Relaxed structures: Cmcm YSi(111) on I4/m Ti5Se4(110)

3 cells of YSi(111) on 4 of Ti5Se4(110), with [11-2] along [001]; the film is strained by +1.8% and −0.5% in the plane and −0.1% along its normal. The learned potential PET-MAD placed the film on the substrate, for up to three pairs of terminations. DFT then relaxed up to 6 Å on each side of the interface, with the rest of the substrate held and the rest of the film rigid, and the same atoms of each slab alone.

The interface (32 Se, 30 Si, 40 Ti and 30 Y atoms), relaxed in r2SCAN+rVV10:
132
Lattice="6.9694 0 0 3.4847 13.6585 0 0 0 38.4" pbc="T T F"
Se 3.484 1.457 6.564
Se 6.968 1.457 6.564
Se 5.226 8.286 6.564
Se 8.711 8.286 6.564
Ti 3.483 6.422 6.868
Ti 6.968 6.422 6.868
Ti 5.225 13.251 6.868
Ti 8.71 13.251 6.868
Se 1.742 4.587 7.311
Se 5.226 4.587 7.311
Se 3.484 11.417 7.311
Se 6.969 11.417 7.311
Ti 1.742 2.245 8.335
Ti 5.227 2.245 8.335
Ti 3.484 9.075 8.335
Ti 6.969 9.075 8.335
Ti 3.486 0.012 8.84
Ti 6.97 0.012 8.84
Ti 5.228 6.841 8.84
Ti 8.713 6.841 8.84
Ti 3.484 4.64 9.245
Ti 6.969 4.64 9.245
Ti 5.227 11.469 9.245
Ti 8.711 11.469 9.245
Se 3.483 2.273 10.265
Se 6.968 2.273 10.265
Se 5.226 9.102 10.265
Se 8.71 9.102 10.265
Ti 1.742 0.447 10.999
Ti 5.227 0.447 10.999
Ti 3.485 7.276 10.999
Ti 6.969 7.276 10.999
Se 1.742 5.36 11.054
Se 5.227 5.36 11.054
Se 3.485 12.189 11.054
Se 6.969 12.189 11.054
Se 1.758 1.463 13.315
Se 5.262 1.462 13.352
Ti 1.725 6.399 13.433
Ti 5.203 6.396 13.416
Se 3.465 8.298 13.437
Se 6.941 8.298 13.382
Ti 3.503 13.187 13.438
Ti 7.003 13.193 13.433
Se 3.458 4.59 14.094
Se 6.951 4.597 14.101
Se 5.274 11.378 14.149
Se 8.728 11.367 14.196
Ti 3.478 2.222 15.073
Ti 7.036 2.23 15.133
Ti 5.26 9.027 15.27
Ti 8.601 8.989 15.251
Ti 1.79 0.009 15.54
Ti 6.946 6.845 15.629
Ti 8.744 13.634 15.598
Ti 3.421 6.789 15.695
Ti 1.724 4.566 15.993
Ti 5.192 4.624 15.993
Ti 3.573 11.418 16.071
Ti 6.97 11.365 16.105
Se 5.237 2.288 16.947
Se 1.828 2.22 17.036
Se 3.379 9.071 17.11
Se 6.908 8.981 17.316
Ti 3.676 0.431 17.64
Ti 6.926 0.56 17.737
Se 6.943 5.352 17.746
Ti 4.999 7.216 17.803
Se 5.25 12.352 17.788
Se 3.436 5.121 17.865
Se 8.84 12.16 17.897
Ti 8.769 7.174 18.084
Si 6.786 2.205 19.944
Y 9.228 9.795 19.913
Si 3.621 7.164 20.104
Y 5.685 5.022 20.171
Si 6.842 11.548 20.202
Y 2.114 0.506 20.297
Y 2.259 4.224 20.543
Y 5.909 8.789 20.648
Y 9.166 13.237 20.729
Si 4.522 2.302 20.821
Si 8.182 6.946 20.78
Si 4.596 11.419 20.998
Si 4.692 4.022 22.703
Si 8.218 8.617 22.657
Si 4.649 13.112 22.776
Y 6.976 2.17 22.855
Y 3.539 6.714 22.901
Y 6.995 11.28 23.001
Y 7.096 5.791 23.404
Y 3.566 1.238 23.496
Y 3.567 10.312 23.492
Si 2.366 3.909 23.599
Si 5.884 8.461 23.627
Si 9.333 13.026 23.682
Si 5.995 1.064 25.448
Si 2.51 5.617 25.448
Si 5.995 10.17 25.448
Y 4.813 3.749 25.631
Y 8.297 8.302 25.631
Y 4.813 12.855 25.631
Y 1.395 2.799 26.225
Y 4.88 7.352 26.225
Y 8.364 11.905 26.225
Si 3.695 0.929 26.404
Si 7.179 5.482 26.404
Si 3.695 10.035 26.404
Si 3.858 2.628 28.191
Si 7.343 7.181 28.191
Si 3.858 11.734 28.191
Y 6.141 0.757 28.377
Y 2.656 5.309 28.377
Y 6.141 9.862 28.377
Y 6.214 4.354 28.953
Y 2.73 8.907 28.953
Y 6.214 13.459 28.953
Si 1.55 2.508 29.126
Si 5.035 7.061 29.126
Si 8.52 11.614 29.126
Si 1.655 4.172 31.031
Si 5.14 8.725 31.031
Si 8.625 13.278 31.031
Y 4.017 2.348 31.089
Y 7.502 6.901 31.089
Y 4.017 11.454 31.089
Y 0.582 1.476 31.641
Y 4.067 6.029 31.641
Y 7.551 10.582 31.641
Si 6.309 4.189 31.887
Si 2.824 8.742 31.887
Si 6.309 13.295 31.887

The strained slab of Cmcm YSi(111) alone (30 Si and 30 Y atoms), relaxed in r2SCAN+rVV10:
60
Lattice="6.9694 0 0 3.4847 13.6585 0 0 0 25.6" pbc="T T F"
Si 6.888 2.32 6.831
Si 3.403 6.873 6.831
Si 6.888 11.425 6.831
Y 2.198 0.483 7.067
Y 5.682 5.036 7.067
Y 9.167 9.588 7.067
Y 2.236 4.159 7.623
Y 5.72 8.711 7.623
Y 9.205 13.264 7.623
Si 4.59 2.347 7.682
Si 8.075 6.9 7.682
Si 4.59 11.453 7.682
Si 4.712 4.02 9.595
Si 8.197 8.573 9.595
Si 4.712 13.126 9.595
Y 7.01 2.161 9.753
Y 3.526 6.714 9.753
Y 7.011 11.266 9.753
Y 3.597 1.216 10.334
Y 7.082 5.769 10.334
Y 3.597 10.322 10.334
Si 2.388 3.893 10.518
Si 5.872 8.446 10.518
Si 9.357 12.999 10.518
Si 6.017 1.04 12.32
Si 2.532 5.593 12.32
Si 6.017 10.146 12.32
Y 4.835 3.725 12.503
Y 8.32 8.278 12.503
Y 4.835 12.831 12.503
Y 1.418 2.775 13.097
Y 4.902 7.328 13.097
Y 8.387 11.881 13.097
Si 3.717 0.905 13.276
Si 7.202 5.458 13.276
Si 3.717 10.01 13.276
Si 3.88 2.604 15.062
Si 7.365 7.157 15.062
Si 3.88 11.71 15.062
Y 6.163 0.733 15.248
Y 2.679 5.285 15.248
Y 6.163 9.838 15.248
Y 6.237 4.33 15.825
Y 2.752 8.882 15.825
Y 6.237 13.435 15.825
Si 1.573 2.484 15.998
Si 5.058 7.037 15.998
Si 8.542 11.59 15.998
Si 1.678 4.148 17.903
Si 5.163 8.701 17.903
Si 8.647 13.254 17.903
Y 4.04 2.324 17.96
Y 7.525 6.877 17.96
Y 4.04 11.429 17.96
Y 0.605 1.452 18.513
Y 4.089 6.005 18.513
Y 7.574 10.557 18.513
Si 6.331 4.165 18.758
Si 2.846 8.718 18.758
Si 6.331 13.271 18.758
